Relaxed structures: amorphous SiO2/HfO2 with an oxide layer of 75% Ca and 25% Ta

Each slab has the added oxide between SiO2 below and HfO2 above. Learned potentials melted, quenched and relaxed it. DFT then relaxed only its middle, for up to 12 steps.

A slab (Ca6Hf24O107Si24Ta2), relaxed in r2SCAN:
163
Lattice="10.5 0 0 0 10.5 0 0 0 29" pbc="T T F"
O 2.17 0.05 5.329
O 9.89 1.242 5.289
O 4.675 0.869 5.355
O 7.197 1.579 5.531
O 4.207 8.718 5.691
O 5.341 3.475 5.81
Si 0.76 0.581 5.982
Si 3.661 10.243 5.959
Si 5.706 1.906 6.074
O 4.379 6.017 6.068
O 2.787 3.875 6.171
Si 8.631 1.666 6.282
Si 4.265 4.461 6.524
Si 4.683 7.5 6.681
O 0.191 9.733 6.689
O 0.354 4.46 6.839
O 1.183 1.843 6.907
O 8.65 3.185 6.871
O 6.298 7.531 6.943
Si 1.56 3.396 7.118
O 8.454 5.859 7.246
O 8.646 0.603 7.524
Si 9.352 4.511 7.475
O 3.704 10.429 7.584
O 5.608 1.663 7.691
Si 7.62 7.162 7.83
O 8.622 8.437 7.827
Si 9.533 9.768 7.831
O 3.813 7.754 8.037
O 4.452 4.374 8.148
Si 4.726 0.668 8.614
O 2.054 3.38 8.664
O 2.383 5.792 8.948
O 9.582 4.357 9.071
Si 3.199 4.412 9.178
O 6.982 6.833 9.238
Si 2.887 7.268 9.268
O 10.211 10.007 9.28
O 1.529 8.117 9.404
O 5.606 10.208 9.503
O 3.697 1.531 9.614
Si 0.768 9.271 10.23
Si 9.433 4.557 10.65
O 3.867 4.529 10.666
Si 7.295 6.796 10.794
O 3.592 7.165 10.806
O 2.01 10.165 10.762
Si 3.067 0.939 10.968
O 8.596 5.893 11.012
O 8.586 3.346 11.347
O 7.763 8.277 11.29
O 5.94 6.239 11.426
O 0.309 4.717 11.515
Si 4.375 5.831 11.527
O 10.463 8.695 11.512
Ca 6.268 10.208 11.564
O 2.088 1.952 11.81
O 4.152 0.357 11.966
Si 9.021 8.689 12.309
O 8.56 10.277 12.528
Ca 3.243 8.912 12.554
Si 8.095 3.571 12.891
O 6.605 4.157 12.987
O 4.105 5.594 13.102
Si 0.276 4.768 13.161
O 5.5 8.827 13.233
Ta 1.741 1.688 13.641
O 8.008 2.109 13.563
O 9.17 4.618 13.597
O 9.044 7.846 13.615
O 1.053 6.089 13.709
Si 8.852 0.759 13.81
O 0.963 3.468 13.804
O 10.397 1.072 13.931
O 2.122 10.323 14.097
O 3.221 2.453 14.508
Ta 5.437 4.538 14.478
O 3.566 8.027 14.758
Si 5.071 8.814 14.757
O 8.171 0.057 15.103
Hf 2.337 6.402 15.18
Ca 8.299 6.986 15.424
O 4.539 10.241 15.377
O 5.707 3.052 15.469
O 6.53 5.549 15.497
O 3.773 4.987 15.628
O 6.027 8.098 15.854
Hf 2.548 9.876 16.03
O 1.29 4.891 16.191
O 1.73 1.412 16.339
Hf 2.661 3.296 16.261
O 1.617 7.943 16.326
Si 8.467 10.008 16.597
O 9.307 8.649 16.694
Ca 5.663 1.296 16.898
O 7 9.956 17.36
O 9.297 0.546 17.476
O 4.119 2.926 17.609
Ca 5.55 4.783 17.626
O 9.482 6.371 17.674
O 3.957 9.87 17.728
O 9.605 3.139 17.782
O 4.401 6.773 17.797
Hf 5.519 8.447 17.833
O 1.284 9.99 17.89
Hf 0.232 4.807 17.965
Hf 0.451 8.08 18.133
Hf 0.435 1.46 18.17
O 1.669 3.322 18.25
O 1.531 6.234 18.559
O 6.992 1.908 18.784
O 7.292 4.851 19.048
O 6.997 7.801 18.951
Hf 8.327 3.096 19.396
Hf 8.385 6.515 19.442
Ca 8.008 10.342 19.416
Hf 3.295 2.833 19.483
Hf 3.26 6.713 19.458
Hf 2.944 10.06 19.486
O 1.891 1.288 19.627
O 1.934 8.334 19.635
O 4.093 4.791 19.811
O 9.679 8.202 19.756
O 4.405 1.234 19.918
O 9.691 1.469 19.89
O 9.819 4.856 19.896
O 4.481 8.424 19.873
O 8.509 10.078 21.549
O 3.268 3.074 21.555
O 8.519 3.067 21.551
O 3.261 6.583 21.559
O 8.512 6.577 21.552
O 3.259 10.081 21.556
O 0.546 3.075 21.743
O 5.795 3.076 21.743
O 0.537 10.078 21.75
O 0.539 6.577 21.75
O 5.787 6.578 21.753
O 5.787 10.076 21.751
Hf 4.674 1.328 22.038
Hf 9.924 1.327 22.035
Hf 4.679 4.825 22.039
Hf 9.93 4.823 22.034
Hf 4.672 8.329 22.044
Hf 9.924 8.328 22.036
Hf 2.011 3.075 23.137
Hf 7.263 3.072 23.134
Hf 2.01 6.577 23.141
Hf 7.262 6.575 23.136
Hf 2.007 10.079 23.14
Hf 7.26 10.076 23.136
O 3.303 1.328 23.512
O 8.553 1.322 23.509
O 3.306 4.826 23.508
O 8.557 4.822 23.502
O 3.301 8.333 23.516
O 8.553 8.327 23.506
O 0.86 1.331 23.565
O 6.112 1.329 23.564
O 0.866 4.825 23.563
O 6.118 4.824 23.564
O 0.86 8.328 23.563
O 6.113 8.326 23.566

A slab (Ca6Hf24O107Si24Ta2), relaxed in r2SCAN:
163
Lattice="10.5 0 0 0 10.5 0 0 0 29" pbc="T T F"
O 2.688 8.373 5.336
O 8.114 7.74 5.433
O 5.634 8.903 5.376
O 8.917 5.226 5.668
O 0.233 7.231 5.658
O 9.83 2.774 5.881
O 2.514 5.866 6.006
Si 4.132 8.754 6.038
O 7.098 3.295 6.085
Si 9.237 6.753 6.096
O 1.936 1.716 6.157
Si 1.753 7.309 6.184
Si 7.04 8.724 6.18
O 4.581 2.198 6.346
O 4.945 4.82 6.327
Si 8.638 3.799 6.382
O 7.721 10.191 6.399
O 3.812 10.216 6.646
Si 0.407 1.832 6.708
O 10.269 0.332 6.752
Si 5.612 3.394 6.75
Si 3.354 1.25 6.857
Si 3.883 5.871 6.901
O 4.424 7.41 6.926
Si 8.854 0.055 7.512
O 9.16 6.843 7.719
O 6.888 8.104 7.702
O 1.863 7.658 7.803
O 8.757 3.938 8.009
O 0.353 2.418 8.246
O 3.043 1.366 8.426
O 8.46 1.379 8.362
O 5.71 3.415 8.354
O 3.432 5.638 8.456
Si 8.254 7.881 8.573
O 9.001 9.326 8.556
Si 9.342 2.672 8.84
Si 2.546 6.866 9.081
Si 3.011 2.135 9.833
O 2.22 3.532 9.834
Si 5.604 3.561 9.945
O 1.436 6.024 9.985
O 7.944 7.489 10.104
O 3.259 7.868 10.133
O 4.504 2.464 10.412
O 9.447 2.808 10.441
O 5.299 5.081 10.418
O 7.021 3.238 10.624
O 2.256 1.056 10.733
Si 1.789 4.695 10.886
O 8.892 5.289 11.042
Si 8.382 3.755 11.3
Si 8.558 6.854 11.47
Si 3.585 8.082 11.722
O 3.094 5.094 11.803
Si 4.69 5.443 11.886
O 9.918 7.718 11.881
O 0.801 4.095 11.997
O 3.735 9.683 11.987
O 1.116 9.754 11.984
Si 2.45 0.216 12.108
O 4.861 7.101 12.074
Ca 10.467 1.825 12.567
O 2.47 7.559 12.762
Si 10.455 8.977 12.795
O 8.489 3.396 12.853
O 7.796 6.68 12.858
O 5.182 4.498 13.044
O 2.251 1.31 13.248
O 9.461 10.108 13.329
Ca 9.851 5.154 13.537
Ca 2.564 3.686 13.859
Si 1.831 7.222 14.205
Ca 6.481 7.858 14.235
O 0.579 8.321 14.239
O 1.31 5.738 14.282
O 0.343 3.061 14.505
Ca 6.615 3.9 14.506
O 5.096 9.557 14.703
O 5.886 1.845 14.956
O 5.389 6.207 15.247
O 2.915 7.459 15.447
Ca 9.64 9.731 15.577
Ta 5.02 0.492 15.772
O 8.651 4.344 15.864
Si 3.988 6.257 15.943
O 7.966 8.313 15.934
O 3.243 1.164 16.029
O 3.225 4.817 16.02
O 9.022 1.388 16.084
Ta 9.943 3 16.092
O 6.219 0.126 17.329
O 1.036 3.123 17.34
O 4.015 6.64 17.592
O 1.231 9.82 17.595
O 6.607 3.017 17.731
O 6.658 6.313 17.754
O 1.476 6.448 17.832
O 9.207 6.353 17.817
Hf 7.93 7.962 17.827
O 3.825 9.839 17.777
Hf 2.63 1.051 17.921
O 8.892 9.922 17.896
O 3.651 2.889 18.044
O 9.084 2.981 18.025
Hf 2.552 4.634 17.98
Hf 7.819 1.26 18.063
Hf 2.495 8.208 18.118
Hf 7.824 4.71 18.154
O 6.359 8.348 19.179
O 1.089 1.219 19.315
Hf 5.24 2.963 19.297
Hf 0.028 6.434 19.331
Hf 5.281 6.487 19.276
Hf 10.395 9.914 19.278
Hf 5.228 10.019 19.271
Hf 0.035 2.929 19.402
O 1.143 4.598 19.521
O 6.404 1.211 19.587
O 6.367 4.697 19.622
O 3.849 4.865 19.626
O 1.139 8.24 19.593
O 3.824 1.078 19.718
O 3.836 8.14 19.733
O 9.137 8.14 19.721
O 9.089 1.17 19.766
O 9.095 4.735 19.799
O 4.991 2.949 21.415
O 10.242 2.941 21.417
O 4.997 6.441 21.415
O 10.246 6.444 21.414
O 4.996 9.939 21.418
O 10.245 9.941 21.417
O 2.466 2.942 21.612
O 7.716 2.943 21.611
O 2.472 6.444 21.607
O 7.721 6.444 21.614
O 2.469 9.943 21.612
O 7.719 9.941 21.609
Hf 3.582 1.193 21.901
Hf 8.833 1.193 21.901
Hf 3.584 4.694 21.899
Hf 8.833 4.693 21.9
Hf 3.588 8.194 21.901
Hf 8.837 8.193 21.902
Hf 0.996 2.941 23.001
Hf 6.245 2.943 22.998
Hf 1.003 6.442 22.996
Hf 6.25 6.442 23.001
Hf 1 9.94 23
Hf 6.253 9.941 22.999
O 2.146 1.191 23.428
O 4.956 1.198 23.37
O 7.396 1.191 23.424
O 10.205 1.193 23.374
O 2.146 4.693 23.422
O 4.953 4.696 23.375
O 7.395 4.691 23.425
O 10.206 4.696 23.371
O 2.152 8.191 23.424
O 4.961 8.192 23.375
O 7.402 8.194 23.426
O 10.212 8.194 23.374

A slab (Ca6Hf24O107Si24Ta2), relaxed in r2SCAN:
163
Lattice="10.5 0 0 0 10.5 0 0 0 29" pbc="T T F"
O 8.064 9.692 5.312
O 6.904 7.275 5.553
O 8.141 2.042 5.753
O 1.685 6.778 5.823
O 9.667 7.594 5.828
O 1.143 9.414 5.817
O 4.306 6.373 5.95
Si 8.178 8.204 6.017
O 1.596 1.596 6.131
O 2.412 4.269 6.191
Si 8.206 0.493 6.307
Si 0.683 7.931 6.351
O 10.346 3.455 6.506
Si 2.838 5.842 6.477
Si 5.647 7.048 6.606
Si 0.858 0.258 6.699
O 9.749 0.4 6.821
Si 1.409 3.101 6.764
Si 8.802 3.103 6.83
O 8.108 4.556 7.005
O 5.395 8.51 7.335
O 6.993 0.261 7.402
O 7.948 8.412 7.638
O 6.148 6.028 7.754
O 0.767 7.976 7.981
O 2.857 6.079 8.071
Si 6.639 9.309 8.07
O 8.52 2.298 8.226
O 1.36 10.481 8.222
Si 7.375 5.182 8.322
O 1.627 2.932 8.351
Si 0.899 9.18 9.072
O 6.852 3.969 9.256
O 8.214 6.122 9.396
O 6.146 9.661 9.536
Si 2.576 5.79 9.598
Si 7.781 2.328 9.706
O 3.208 4.289 9.838
Si 2.157 3.003 9.876
O 2.32 8.967 9.87
O 1.01 5.747 10.032
O 8.239 0.702 10.166
O 10.236 9.204 10.157
O 6.201 1.774 10.333
Si 6.768 0.219 10.612
O 3.374 6.745 10.604
O 3.086 2.01 10.782
O 0.909 3.33 10.831
Ca 5.223 3.733 10.832
O 8.572 3.109 10.886
Si 7.838 6.604 10.914
O 6.439 7.448 10.867
Si 2.73 8.137 11.178
Si 0.773 4.852 11.412
O 9.037 7.474 11.597
Si 10.242 8.584 11.671
O 7.442 5.284 11.845
O 1.289 8.011 11.977
Si 5.708 8.389 12.001
O 4.064 8.709 11.954
O 6.435 9.867 11.972
O 1.415 0.697 12.241
Si 8.533 4.071 12.158
O 9.886 4.947 12.174
Si 2.69 1.651 12.388
O 1.9 5.262 12.434
O 9.919 9.666 12.816
O 5.113 4.177 13.001
O 4.013 1.008 13.069
O 5.871 7.443 13.315
Si 0.502 0.205 13.538
O 2.496 2.885 13.457
O 8.325 3.245 13.497
O 10.296 1.581 14.053
Ta 5.136 5.754 14.057
O 3.408 6.526 14.227
Hf 2.24 4.828 14.347
Hf 4.583 2.493 14.43
O 6.333 1.858 14.501
O 1.495 9.925 14.506
Ca 3.863 9.62 14.556
Si 9.12 2.512 14.753
O 6.088 9.566 15.12
O 4.012 4.312 15.32
O 6.297 5.696 15.421
O 0.933 5.54 15.505
Ca 1.272 7.904 15.645
O 9.574 3.74 15.683
Ca 7.35 7.793 15.696
O 8.475 1.437 15.776
O 9.524 8.025 15.977
Hf 6.636 0.593 16.092
O 4.363 1.437 16.174
O 3.391 8.582 16.398
Hf 10.15 4.972 17.207
Ca 5.057 5.013 17.437
O 7.926 9.832 17.377
O 6.206 2.765 17.589
O 0.937 3.431 17.604
O 6.081 7.183 17.614
Ca 9.784 1.623 17.696
O 0.715 6.876 17.728
O 0.379 10.033 17.744
Hf 9.621 8.409 17.896
O 5.462 10.371 17.884
Hf 4.415 8.318 18.001
Ta 4.575 1.74 18.15
O 8.695 6.397 18.057
O 8.892 3.786 18.387
O 3.578 6.451 18.396
O 3.745 3.444 18.55
O 2.886 1.103 18.753
O 8.205 1.306 19.319
Hf 1.858 3.147 19.284
Hf 7.323 3.118 19.293
Hf 7.156 6.845 19.29
Hf 1.884 6.859 19.331
O 2.95 8.761 19.306
Hf 7.092 10.141 19.268
Hf 1.535 10.193 19.338
O 8.32 8.543 19.53
O 6.292 4.974 19.62
O 5.639 1.537 19.805
O 0.614 1.555 19.802
O 1.02 4.991 19.761
O 0.487 8.426 19.832
O 5.773 8.476 19.823
O 1.793 3.242 21.454
O 7.048 3.239 21.462
O 1.797 6.738 21.454
O 7.048 6.732 21.459
O 1.793 10.235 21.453
O 7.042 10.241 21.461
O 4.518 3.238 21.648
O 9.763 10.238 21.646
O 9.769 3.242 21.658
O 4.521 6.738 21.656
O 9.769 6.742 21.651
O 4.517 10.241 21.656
Hf 0.378 1.488 21.934
Hf 5.633 1.49 21.945
Hf 0.384 4.992 21.939
Hf 5.635 4.987 21.942
Hf 0.382 8.492 21.936
Hf 5.631 8.489 21.942
Hf 3.045 3.237 23.038
Hf 8.296 3.239 23.049
Hf 3.045 6.737 23.042
Hf 8.298 6.738 23.044
Hf 3.042 10.238 23.041
Hf 8.296 10.237 23.043
O 1.746 1.488 23.407
O 6.999 1.492 23.421
O 1.747 4.993 23.417
O 6.999 4.988 23.42
O 1.75 8.49 23.411
O 7.002 8.488 23.412
O 4.187 1.493 23.466
O 9.441 1.484 23.462
O 4.189 4.984 23.461
O 9.443 4.993 23.467
O 4.191 8.487 23.466
O 9.444 8.491 23.464

A slab (Ca6Hf24O107Si24Ta2), relaxed in r2SCAN:
163
Lattice="10.5 0 0 0 10.5 0 0 0 29" pbc="T T F"
O 3.106 8.949 5.143
O 0.48 10.253 5.173
O 5.95 8.423 5.295
O 4.925 0.256 5.624
O 8.492 9.428 5.731
Si 4.584 9.181 5.821
O 8.967 1.576 5.873
Si 1.683 9.349 5.867
O 7.892 6.78 5.97
Si 9.61 0.079 6.051
Si 7.364 8.308 6.139
O 0.907 7.991 6.26
O 6.48 2.259 6.387
O 8.209 4.13 6.563
O 10.202 5.732 6.682
Si 5.309 1.259 6.828
Si 8.014 2.541 6.795
Si 8.597 5.654 6.913
O 3.987 2.076 7.197
O 2.145 10.183 7.178
Si 0.682 6.831 7.338
O 4.511 8.769 7.415
O 10.131 0.107 7.608
O 2.105 6.207 7.71
O 7.072 8.589 7.722
O 5.833 0.377 8.091
Si 1.116 0.447 8.172
O 1.533 2.036 8.157
O 8.243 2.182 8.367
Si 3.064 2.583 8.395
Si 5.747 9.278 8.361
O 3.358 4.165 8.462
O 8.265 6.064 8.463
O 0.012 7.313 8.743
Si 2.675 5.5 9.03
Si 9.173 6.886 9.542
O 1.269 10.379 9.658
O 3.56 1.986 9.821
O 3.45 6.585 9.945
O 5.561 8.759 9.864
Si 8.125 2.124 9.967
O 1.496 4.896 10.002
O 6.62 1.632 10.325
O 8.686 8.234 10.321
O 8.507 3.557 10.591
O 9.18 1.111 10.678
O 9.408 5.889 10.762
Si 1.524 10.077 11.21
O 2.01 8.517 11.32
Si 3.378 2.012 11.428
Si 2.996 7.239 11.383
Si 5.594 8.658 11.482
Si 1.637 4.626 11.594
Si 9.133 4.586 11.66
O 2.621 0.626 11.806
Si 6.156 1.209 11.831
O 2.582 3.351 11.889
Si 8.446 8.272 11.942
O 5.631 10.176 11.981
O 4.353 7.791 12.06
O 6.853 7.797 12.074
O 0.206 10.178 12.12
Si 9.213 0.643 12.242
O 4.819 2.084 12.176
O 0.183 4.307 12.233
O 2.28 6.016 12.212
O 8.387 9.772 12.554
O 7.445 1.527 12.729
O 8.267 4.685 12.995
O 9.298 7.41 12.965
O 9.825 1.621 13.394
Ca 7.437 6.56 14.177
Ca 0.097 8.902 14.254
Ca 7.714 2.918 14.521
Ca 10.187 5.17 14.615
Si 10.35 1.598 14.966
O 0.979 0.463 15.182
O 0.251 3.089 15.32
O 9.587 7.367 15.602
O 8.956 1.238 15.744
O 8.003 4.933 15.699
O 1.721 8.431 15.742
O 7.032 8.04 15.766
O 4.34 9.772 15.777
O 1.24 5.553 16.025
Hf 2.557 10.193 16.379
O 6.809 2.722 16.638
O 4.627 7.105 16.854
Hf 5.671 8.945 16.983
O 3.611 4.05 17.144
Hf 1.001 7.13 17.053
Ta 8.499 7.766 17.111
Ca 1.409 3.574 17.216
O 3.031 1.481 17.384
Hf 7.947 1.147 17.547
O 7.768 9.588 17.487
Hf 7.67 4.51 17.588
O 5.762 0.497 17.691
O 10.118 8.768 17.671
Hf 4.947 2.522 17.787
O 9.615 6.122 17.825
Ta 4.162 5.712 17.942
O 7.069 6.534 17.905
O 9.235 3.39 18.253
O 5.731 4.407 18.268
O 2.39 6.334 18.335
O 2.497 9.582 18.259
O 9.559 0.87 18.779
O 5.783 8.703 19.056
O 7.046 1.997 19.173
O 1.284 2.338 19.313
Hf 2.636 0.81 19.459
O 4.396 1.959 19.585
O 8.425 7.821 19.571
Hf 9.732 9.457 19.578
O 4.614 6.253 19.742
Hf 5.994 0.346 19.813
Hf 9.992 2.59 19.907
Hf 9.79 6.178 19.852
Hf 6.556 6.988 19.871
O 0.51 7.719 19.878
Ca 2.765 7.96 20.034
O 7.867 5.306 20.246
O 0.409 4.592 20.292
O 4.122 10.102 20.39
O 7.836 10.171 20.388
O 0.942 10.301 20.357
O 2.578 1.103 21.943
O 6.079 1.102 21.946
O 9.579 1.103 21.946
O 6.079 6.35 21.949
O 9.582 6.354 21.949
O 2.58 6.354 21.952
O 2.583 3.827 22.141
O 6.081 3.824 22.143
O 9.582 3.827 22.146
O 2.582 9.075 22.144
O 6.082 9.074 22.141
O 9.581 9.075 22.143
Hf 0.832 4.942 22.434
Hf 4.332 4.941 22.431
Hf 7.832 4.939 22.431
Hf 0.83 10.19 22.427
Hf 4.333 10.188 22.426
Hf 7.833 10.19 22.429
Hf 2.582 2.352 23.529
Hf 6.081 2.352 23.532
Hf 9.581 2.352 23.532
Hf 2.58 7.604 23.537
Hf 6.081 7.603 23.533
Hf 9.581 7.603 23.533
O 0.831 1.057 23.899
O 4.331 1.056 23.897
O 7.832 1.056 23.903
O 0.83 6.308 23.907
O 4.333 6.307 23.905
O 7.832 6.307 23.902
O 0.834 3.497 23.956
O 4.331 3.498 23.956
O 7.83 3.497 23.958
O 4.332 8.749 23.957
O 7.83 8.748 23.957
O 0.831 8.751 23.956

A slab (Ca6Hf24O107Si24Ta2), relaxed in r2SCAN:
163
Lattice="10.5 0 0 0 10.5 0 0 0 29" pbc="T T F"
O 5.563 3.87 5.367
O 8.309 4.967 5.381
O 2.836 3.386 5.601
O 0.028 6.51 5.64
O 0.514 9.245 5.756
O 0.252 3.848 5.864
O 1.137 1.319 6.058
Si 7.028 4.199 6.068
Si 9.777 5.136 6.103
Si 4.324 3.213 6.243
O 6.629 0.207 6.261
O 9.182 0.542 6.28
O 7.637 2.713 6.277
Si 1.472 2.885 6.337
O 4.456 1.588 6.371
O 4.326 9.26 6.42
Si 0.607 7.782 6.47
Si 0.201 0.11 6.591
Si 5.103 0.162 6.813
Si 7.81 1.194 6.776
O 2.194 7.564 6.788
O 6.644 5.121 7.364
Si 3.623 8.075 7.359
O 4.559 6.758 7.573
O 4.365 4.037 7.665
O 9.522 5.233 7.69
O 10.154 7.907 7.794
O 1.792 2.909 7.929
Si 5.218 5.362 8.132
O 0.399 10.289 8.213
O 5.194 0.178 8.421
O 7.838 1.337 8.378
O 3.38 8.829 8.785
Si 10.381 8.952 9.026
Si 9.299 4.651 9.171
O 1.636 5.247 9.162
Si 1.365 3.628 9.282
O 10.277 3.383 9.381
O 7.874 3.935 9.397
Si 4.581 9.635 9.522
Si 7.437 2.373 9.601
O 5.596 5.756 9.647
O 1.011 7.909 9.781
O 5.832 2.565 9.986
O 5.68 8.513 10.002
O 9.815 5.829 10.198
Si 0.885 6.346 10.163
O 9.372 9.262 10.222
O 1.957 2.957 10.622
Si 5.531 7.032 10.677
O 3.941 10.425 10.759
O 8.188 1.749 10.867
O 3.978 6.993 11.226
O 4.042 4.304 11.294
Si 5.21 3.154 11.376
O 1.714 5.965 11.544
Si 3.302 5.636 11.844
O 6.514 6.714 11.878
Si 9.532 9.131 11.901
Si 1.485 2.536 12.128
Si 3.689 0.544 12.239
Si 9.062 1.644 12.197
O 10.352 2.658 12.206
O 2.139 1.067 12.344
O 4.671 1.879 12.307
O 6.379 3.726 12.316
O 9.629 0.181 12.402
O 0.333 8.384 12.382
O 8.132 8.555 12.448
Ca 2.326 8.163 12.994
Si 7.472 7.229 13.145
O 2.008 3.536 13.289
O 3.395 5.912 13.437
O 3.934 9.931 13.358
O 8.117 2.059 13.452
O 8.513 6.127 13.623
Ta 6.282 2.994 14.123
Ca 9.595 4.359 14.218
O 6.485 7.618 14.4
O 4.621 3.737 14.572
Ta 2.765 4.573 14.817
O 1.107 5.592 15.029
Ca 5.694 9.711 14.952
O 8.12 9.85 15.038
O 10.2 2.125 15.055
O 7.368 4.017 15.142
O 6.338 1.422 15.191
Hf 8.407 1.12 15.402
Ca 5.862 5.744 15.645
O 3.651 5.573 16.156
O 2.344 3.32 16.305
O 10.32 8.24 16.31
Ca 7.962 8.251 16.576
Hf 0.552 2.377 16.797
Hf 0.555 6.433 16.785
O 10.136 4.249 16.877
O 9.409 0.961 17.205
O 5.997 9.765 17.256
O 6.306 6.907 17.364
O 1.64 0.619 17.493
O 1.991 7.985 17.52
Hf 0.511 9.357 17.845
Hf 3.481 4.376 17.915
O 9.244 6.377 17.862
O 5.452 4.44 18.032
O 1.848 5.578 18.138
O 9.068 9.263 18.528
Hf 9.346 4.321 18.792
O 0.235 2.616 18.877
O 3.459 2.674 18.915
O 8.065 2.727 18.946
Hf 5.829 6.275 19.107
Hf 5.662 9.435 19.078
Hf 9.014 0.968 19.224
O 4.314 7.872 19.207
Hf 2.23 1.226 19.352
Hf 2.43 7.096 19.351
Ca 5.867 2.585 19.452
O 0.549 8.012 19.514
Hf 9.042 7.434 19.572
O 7.053 8 19.62
O 3.817 5.445 19.749
O 3.849 0.069 19.753
O 0.413 0.166 19.793
O 7.165 0.274 19.807
O 7.598 5.375 19.789
O 0.027 5.365 19.941
O 2.091 1.391 21.455
O 5.596 1.389 21.454
O 9.094 1.393 21.455
O 2.1 6.642 21.468
O 5.599 6.641 21.468
O 9.101 6.646 21.474
O 2.095 4.115 21.66
O 5.598 4.114 21.657
O 9.097 4.118 21.663
O 2.099 9.362 21.652
O 5.598 9.36 21.653
O 9.098 9.364 21.661
Hf 3.847 5.23 21.948
Hf 0.349 10.48 21.937
Hf 3.848 10.478 21.935
Hf 7.347 10.478 21.939
Hf 0.348 5.233 21.956
Hf 7.347 5.232 21.954
Hf 2.094 2.64 23.043
Hf 5.595 2.64 23.042
Hf 9.094 2.64 23.044
Hf 2.101 7.895 23.05
Hf 5.598 7.894 23.051
Hf 9.1 7.897 23.057
O 0.343 1.345 23.412
O 3.846 1.347 23.406
O 7.344 1.345 23.411
O 0.355 6.599 23.432
O 3.851 6.598 23.423
O 7.348 6.599 23.429
O 0.345 3.787 23.477
O 3.845 3.788 23.472
O 7.344 3.787 23.476
O 0.352 9.043 23.47
O 3.849 9.043 23.471
O 7.346 9.042 23.472

A slab (Ca6Hf24O107Si24Ta2), relaxed in r2SCAN:
163
Lattice="10.5 0 0 0 10.5 0 0 0 29" pbc="T T F"
O 8.124 0.929 5.369
O 7.974 6.078 5.513
O 0.269 1.223 5.641
O 9.106 3.44 5.569
O 7.489 8.835 5.586
O 5.513 0.102 5.682
Si 9.298 1.867 6.007
Si 7.098 10.354 6.03
O 2.879 0.58 6.181
O 4.642 2.486 6.274
Si 8.251 4.642 6.291
O 5.643 7.14 6.306
Si 7.268 7.373 6.266
O 1.047 9.253 6.445
O 6.774 4.021 6.491
O 4.247 4.987 6.528
Si 1.318 0.357 6.561
Si 4.408 0.924 6.565
O 2.831 7.26 6.625
Si 4.265 6.544 6.948
Si 5.257 3.793 6.96
Si 1.547 7.996 7.352
O 7.22 0.104 7.642
O 9.171 1.807 7.627
O 0.276 7.023 7.634
O 9.016 5.047 7.681
O 8.074 7.434 7.7
O 1.049 0.831 8.098
O 4.71 0.629 8.155
Si 9.333 6.546 8.254
O 5.75 8.758 8.459
O 5.366 3.629 8.573
O 4.401 6.579 8.57
Si 6.03 10.327 8.696
Si 10.263 1.562 8.779
O 2.059 8.61 8.759
O 2.837 3.448 9.132
O 0.203 2.938 9.518
Si 5.137 7.676 9.47
Si 4.357 3.674 9.836
O 9.364 6.395 9.818
O 9.648 0.576 9.915
O 6.389 0.093 10.209
Si 1.643 3.267 10.232
Si 2.476 8.637 10.303
O 6.332 7.128 10.403
O 4.078 8.411 10.463
O 4.241 5.09 10.698
O 4.834 2.597 10.915
Ca 8.975 4.553 10.885
O 1.741 7.365 10.91
O 1.275 4.661 10.956
O 2.203 9.976 11.18
O 2.001 2.124 11.323
O 9.698 8.832 11.373
Si 9.533 10.439 11.404
Si 6.551 0.009 11.8
Si 1.44 6.055 11.761
O 6.915 3.685 11.991
Si 6.486 7.39 11.983
O 8.109 0.323 12.068
Si 1.808 0.729 12.157
O 0.168 0.646 12.335
Si 4.2 5.331 12.318
O 10.468 6.308 12.359
O 8 7.054 12.386
O 6.18 8.982 12.375
Si 5.577 2.772 12.47
Si 9.536 7.648 12.506
O 5.574 1.004 12.559
O 5.268 6.559 12.706
O 2.725 5.906 12.759
O 9.354 3.739 12.947
O 4.433 3.921 13.027
O 2.425 0.709 13.638
Ta 7.75 3.919 13.914
O 9.938 8.244 13.907
Ca 4.362 8.994 14.011
O 6.241 2.69 14.079
Ca 10.254 2.123 14.296
O 7.343 5.622 14.567
O 9.047 0.381 14.849
O 8.469 3.034 15.373
Ca 6.941 1.054 15.628
Hf 9.806 9.316 15.591
O 4.467 10.488 15.608
O 5.199 7.9 15.722
Hf 2.609 0.783 15.9
O 1.349 9.665 15.933
O 1.173 2.44 15.989
O 8.006 8.452 16.038
Hf 6.843 6.739 16.146
O 6.198 5.221 17.3
O 3.173 2.133 17.374
O 6.489 2.272 17.417
Hf 4.846 9.124 17.397
Ca 8.189 3.763 17.492
O 10.374 4.535 17.512
O 2.793 4.807 17.47
O 8.318 6.311 17.543
O 10.224 7.902 17.529
O 9.658 10.313 17.539
Ta 1.417 3.5 17.636
O 3.011 10.2 17.647
O 6.631 10.188 17.569
Ca 4.796 3.623 17.722
O 3.339 7.709 18.025
Hf 1.502 8.739 18.072
Hf 8.232 8.719 18.14
O 6.26 7.786 18.171
O 1.14 2.065 18.916
Hf 9.936 6.156 19
Hf 6.593 1.126 19.064
O 8.448 2.111 19.098
Hf 9.938 0.886 19.201
Hf 3.247 1.031 19.214
Hf 2.927 6.01 19.152
Hf 6.765 6.074 19.174
O 1.238 7.192 19.36
O 4.829 2.159 19.492
O 4.763 10.076 19.471
O 1.386 4.666 19.581
O 8.316 4.809 19.616
O 4.81 5.206 19.571
O 1.264 10.029 19.585
O 8.437 7.427 19.687
O 8.252 10.108 19.666
O 3.053 0.728 21.262
O 6.553 0.728 21.265
O 10.053 0.721 21.266
O 3.054 5.979 21.267
O 6.553 5.98 21.27
O 10.057 5.971 21.27
O 10.056 3.445 21.46
O 3.054 3.453 21.463
O 6.557 3.454 21.458
O 3.055 8.701 21.465
O 6.553 8.702 21.463
O 10.054 8.695 21.451
Hf 4.806 4.571 21.748
Hf 1.303 9.815 21.744
Hf 4.804 9.818 21.75
Hf 8.305 9.817 21.745
Hf 1.304 4.566 21.752
Hf 8.308 4.568 21.751
Hf 3.053 1.98 22.848
Hf 6.554 1.984 22.847
Hf 10.054 7.232 22.849
Hf 10.054 1.977 22.851
Hf 3.053 7.23 22.854
Hf 6.554 7.234 22.854
O 1.303 0.685 23.216
O 4.801 0.69 23.219
O 8.303 0.687 23.218
O 1.307 5.938 23.224
O 4.802 5.939 23.222
O 8.305 5.939 23.223
O 1.302 3.127 23.28
O 4.807 3.13 23.273
O 8.305 3.129 23.277
O 1.299 8.38 23.275
O 4.804 8.381 23.282
O 8.308 8.382 23.274
